Relaxed structures: I41/amd ZrSiO4(100) on Fm-3m PbS(110)

2 cells of ZrSiO4(100) on 3 of PbS(110), with [001] along [001]; the film is strained by −0.8% and −4.5% in the plane and +1.3% along its normal. The learned potential PET-MAD placed the film on the substrate, for up to three pairs of terminations. DFT then relaxed up to 6 Å on each side of the interface, with the rest of the substrate held and the rest of the film rigid, and the same atoms of each slab alone.

The interface (96 O, 33 Pb, 33 S, 24 Si and 24 Zr atoms), relaxed in r2SCAN+rVV10:
210
Lattice="0 5.9444 0 -12.6099 0 0 0 0 56" pbc="T T F"
Pb -12.608 0.223 7.042
Pb -8.405 0.223 7.042
Pb -4.202 0.223 7.042
S -8.409 2.885 7.117
S -4.206 2.885 7.117
S -0.003 2.885 7.117
S -10.508 0.034 8.892
S -6.305 0.034 8.892
S -2.101 0.034 8.892
Pb -10.51 3.016 8.96
Pb -6.307 3.016 8.96
Pb -2.104 3.016 8.96
Pb -8.408 0.081 11.262
Pb -4.205 0.081 11.262
Pb -0.002 0.081 11.262
S -12.608 2.871 11.29
S -8.404 2.871 11.29
S -4.201 2.871 11.29
S -10.508 0 13.285
S -6.305 0 13.285
S -2.102 0 13.285
Pb -10.508 2.972 13.285
Pb -6.305 2.972 13.285
Pb -2.102 2.972 13.285
Pb -8.407 0 15.387
Pb -4.203 0 15.387
Pb 0 0 15.387
S -8.407 2.972 15.387
S -4.203 2.972 15.387
S 0 2.972 15.387
S -10.508 0 17.489
S -6.305 0 17.489
S -2.102 0 17.489
Pb -10.508 2.972 17.489
Pb -6.305 2.972 17.489
Pb -2.102 2.972 17.489
Pb -8.407 0 19.59
Pb -4.203 0 19.59
Pb 0 0 19.59
S -8.407 2.972 19.59
S -4.203 2.972 19.59
S 0 2.972 19.59
S -10.508 0 21.692
S -6.305 0 21.692
S -2.102 0 21.692
Pb -10.508 2.972 21.692
Pb -6.305 2.972 21.692
Pb -2.102 2.972 21.692
Pb -8.405 5.926 23.713
Pb -4.199 5.928 23.744
Pb -0.007 5.93 23.745
S -8.405 3.054 23.751
S -4.146 2.937 23.883
S -0.065 2.94 23.881
S -2.108 5.769 25.676
Pb -2.105 2.962 25.843
S -10.657 5.943 25.909
S -6.158 5.926 25.89
Pb -10.527 3.082 26.205
Pb -6.287 3.079 26.198
Pb -8.404 0.146 27.634
Pb -4.069 0.054 27.875
Pb -0.149 0.051 27.867
S -8.413 3.317 28.188
S -12.391 3.24 28.307
S -4.428 3.243 28.313
O -2.136 5.76 29.834
O -11.555 0.63 29.856
O -5.317 0.631 29.851
O -8.445 5.811 29.92
Si -2.134 0.917 31.017
O -3.292 2.049 31.036
O -9.61 2.074 31.029
O -7.267 2.071 31.031
O -0.979 2.053 31.017
Zr -11.603 2.509 31.006
Zr -5.275 2.508 31.008
Zr -8.439 3.954 31.03
O -10.436 4.373 30.982
O -6.442 4.373 30.971
Si -8.44 0.963 31.081
Zr -2.136 3.954 31.138
O -4.108 4.426 31.145
O -0.162 4.425 31.136
Si -11.575 5.514 31.061
Si -5.303 5.516 31.057
O -11.558 0.584 32.308
O -5.326 0.584 32.305
O -8.44 5.903 32.336
O -2.131 5.898 32.31
O -11.599 2.903 33.135
O -5.284 2.903 33.135
O -8.44 3.559 33.138
O -2.135 3.563 33.164
Zr -11.587 0.982 34.388
Zr -5.295 0.981 34.387
O -7.265 1.447 34.404
O -3.314 1.447 34.401
O -0.959 1.445 34.398
O -9.617 1.45 34.407
Si -8.44 2.545 34.387
Si -2.135 2.535 34.404
Si -11.597 3.93 34.375
Si -5.286 3.93 34.375
O -10.419 5.026 34.387
O -6.462 5.028 34.383
O -4.109 5.028 34.383
O -0.162 5.03 34.381
Zr -8.441 5.493 34.403
Zr -2.135 5.503 34.406
O -11.599 2.921 35.626
O -5.294 2.921 35.626
O -8.435 3.568 35.625
O -2.13 3.568 35.625
O -11.595 0.596 36.495
O -5.29 0.596 36.495
O -8.441 5.892 36.495
O -2.136 5.892 36.495
Si -8.44 0.97 37.733
Si -2.135 0.97 37.733
O -9.613 2.068 37.731
O -7.266 2.069 37.735
O -3.308 2.068 37.731
O -0.961 2.069 37.735
Zr -11.593 2.523 37.734
Zr -5.288 2.523 37.734
Zr -8.443 3.962 37.734
Zr -2.138 3.962 37.734
O -10.422 4.422 37.73
O -6.464 4.417 37.738
O -4.117 4.422 37.73
O -0.159 4.417 37.738
Si -11.596 5.518 37.733
Si -5.291 5.518 37.733
O -11.587 0.596 38.971
O -5.282 0.596 38.971
O -8.447 5.893 38.972
O -2.142 5.893 38.972
O -11.594 2.919 39.841
O -5.288 2.919 39.841
O -8.443 3.568 39.841
O -2.138 3.568 39.841
Zr -11.595 0.99 41.08
Zr -5.29 0.99 41.08
O -9.617 1.445 41.084
O -7.27 1.449 41.076
O -3.312 1.445 41.084
O -0.965 1.449 41.076
Si -8.443 2.546 41.079
Si -2.138 2.546 41.079
Si -11.592 3.942 41.079
Si -5.287 3.942 41.079
O -10.419 5.042 41.081
O -6.461 5.04 41.077
O -4.114 5.042 41.081
O -0.155 5.04 41.077
Zr -8.44 5.496 41.08
Zr -2.135 5.496 41.08
O -11.599 2.921 42.319
O -5.294 2.921 42.319
O -8.435 3.568 42.317
O -2.13 3.568 42.317
O -11.595 0.596 43.187
O -5.29 0.596 43.187
O -8.441 5.892 43.187
O -2.136 5.892 43.187
Si -8.442 0.966 44.419
Si -2.137 0.966 44.419
O -9.62 2.058 44.416
O -7.264 2.057 44.421
O -3.315 2.058 44.416
O -0.959 2.057 44.421
Zr -11.594 2.545 44.435
Zr -5.289 2.545 44.435
Zr -8.442 3.942 44.433
Zr -2.137 3.942 44.433
O -10.417 4.43 44.415
O -6.468 4.431 44.426
O -4.112 4.43 44.415
O -0.163 4.431 44.426
Si -11.594 5.522 44.419
Si -5.289 5.522 44.419
O -11.591 0.616 45.653
O -5.286 0.616 45.653
O -8.447 5.872 45.653
O -2.142 5.872 45.653
O -11.588 2.988 46.517
O -5.283 2.988 46.517
O -8.447 3.499 46.516
O -2.143 3.499 46.516
Zr -11.594 1.05 47.698
Zr -5.289 1.05 47.698
Zr -8.443 5.431 47.697
Zr -2.138 5.431 47.697
O -9.588 1.41 47.902
O -7.295 1.41 47.889
O -3.283 1.41 47.902
O -0.99 1.41 47.889
Si -8.442 2.574 47.883
Si -2.137 2.574 47.883
Si -11.595 3.909 47.886
Si -5.291 3.909 47.886
O -10.449 5.075 47.905
O -6.436 5.075 47.895
O -4.144 5.075 47.905
O -0.132 5.075 47.895
O -11.598 2.737 48.958
O -5.293 2.737 48.958
O -8.439 3.746 48.957
O -2.134 3.746 48.957

The strained slab of I41/amd ZrSiO4(100) alone (96 O, 24 Si and 24 Zr atoms), relaxed in r2SCAN+rVV10:
144
Lattice="0 5.9444 0 -12.6099 0 0 0 0 33.6" pbc="T T F"
O -11.599 0.774 7.252
O -5.294 0.774 7.252
O -8.444 5.702 7.252
O -2.139 5.702 7.252
Si -8.445 0.936 8.321
Si -2.14 0.936 8.321
O -9.59 2.102 8.303
O -7.3 2.102 8.309
O -3.285 2.102 8.304
O -0.995 2.102 8.309
O -10.453 4.375 8.306
O -6.438 4.375 8.31
O -4.148 4.375 8.306
O -0.133 4.375 8.31
Si -11.598 5.541 8.322
Si -5.293 5.541 8.322
Zr -11.598 2.459 8.506
Zr -5.293 2.459 8.506
Zr -8.446 4.017 8.505
Zr -2.141 4.017 8.505
O -8.448 0.015 9.688
O -2.143 0.015 9.688
O -11.595 0.518 9.689
O -5.29 0.518 9.689
O -11.596 2.892 10.553
O -5.291 2.892 10.553
O -8.447 3.585 10.552
O -2.142 3.585 10.552
Zr -11.598 0.963 11.776
Zr -5.293 0.963 11.776
O -9.625 1.454 11.789
O -7.266 1.453 11.782
O -3.32 1.454 11.789
O -0.961 1.453 11.782
Si -8.444 2.545 11.787
Si -2.139 2.545 11.787
Si -11.598 3.932 11.787
Si -5.293 3.932 11.787
O -10.418 5.023 11.789
O -6.472 5.024 11.781
O -4.113 5.023 11.789
O -0.167 5.025 11.782
Zr -8.445 5.515 11.776
Zr -2.14 5.515 11.776
O -11.603 2.916 13.02
O -5.298 2.916 13.02
O -8.439 3.563 13.019
O -2.134 3.563 13.019
O -11.599 0.591 13.889
O -5.294 0.591 13.889
O -8.445 5.886 13.889
O -2.14 5.886 13.889
Si -8.444 0.965 15.127
Si -2.139 0.965 15.127
O -9.617 2.062 15.125
O -7.27 2.064 15.129
O -3.312 2.062 15.125
O -0.965 2.064 15.129
Zr -11.597 2.518 15.128
Zr -5.292 2.518 15.128
Zr -8.447 3.957 15.128
Zr -2.142 3.957 15.128
O -10.426 4.416 15.123
O -6.468 4.412 15.131
O -4.121 4.416 15.123
O -0.163 4.412 15.131
Si -11.6 5.513 15.127
Si -5.295 5.513 15.127
O -11.591 0.59 16.365
O -5.286 0.59 16.365
O -8.45 5.888 16.366
O -2.146 5.888 16.366
O -11.597 2.914 17.235
O -5.292 2.914 17.235
O -8.447 3.563 17.235
O -2.142 3.563 17.235
Zr -11.599 0.985 18.474
Zr -5.294 0.985 18.474
O -9.62 1.44 18.478
O -7.274 1.444 18.47
O -3.316 1.44 18.478
O -0.969 1.444 18.47
Si -8.447 2.541 18.473
Si -2.142 2.541 18.473
Si -11.596 3.937 18.473
Si -5.291 3.937 18.473
O -10.422 5.036 18.475
O -6.464 5.035 18.471
O -4.118 5.036 18.475
O -0.159 5.035 18.471
Zr -8.444 5.491 18.474
Zr -2.139 5.491 18.474
O -11.603 2.916 19.712
O -5.298 2.916 19.712
O -8.439 3.563 19.711
O -2.134 3.563 19.711
O -11.599 0.591 20.581
O -5.294 0.591 20.581
O -8.445 5.886 20.581
O -2.14 5.886 20.581
Si -8.446 0.96 21.813
Si -2.141 0.96 21.813
O -9.623 2.053 21.809
O -7.268 2.052 21.815
O -3.318 2.053 21.809
O -0.963 2.052 21.815
Zr -11.598 2.539 21.829
Zr -5.293 2.539 21.829
Zr -8.446 3.937 21.827
Zr -2.141 3.937 21.827
O -10.421 4.425 21.809
O -6.472 4.426 21.82
O -4.116 4.425 21.809
O -0.167 4.426 21.82
Si -11.598 5.517 21.812
Si -5.293 5.517 21.812
O -11.595 0.611 23.046
O -5.29 0.611 23.046
O -8.45 5.867 23.047
O -2.146 5.867 23.047
O -11.592 2.983 23.911
O -5.287 2.983 23.911
O -8.451 3.494 23.91
O -2.146 3.494 23.91
Zr -11.598 1.045 25.092
Zr -5.293 1.045 25.092
Zr -8.447 5.426 25.091
Zr -2.142 5.426 25.091
O -9.592 1.405 25.296
O -7.299 1.405 25.283
O -3.287 1.405 25.296
O -0.994 1.405 25.283
Si -8.446 2.569 25.277
Si -2.14 2.569 25.277
Si -11.599 3.904 25.28
Si -5.294 3.904 25.28
O -10.453 5.07 25.299
O -6.44 5.07 25.288
O -4.148 5.07 25.299
O -0.135 5.07 25.288
O -11.602 2.732 26.352
O -5.297 2.732 26.352
O -8.443 3.74 26.351
O -2.138 3.74 26.351
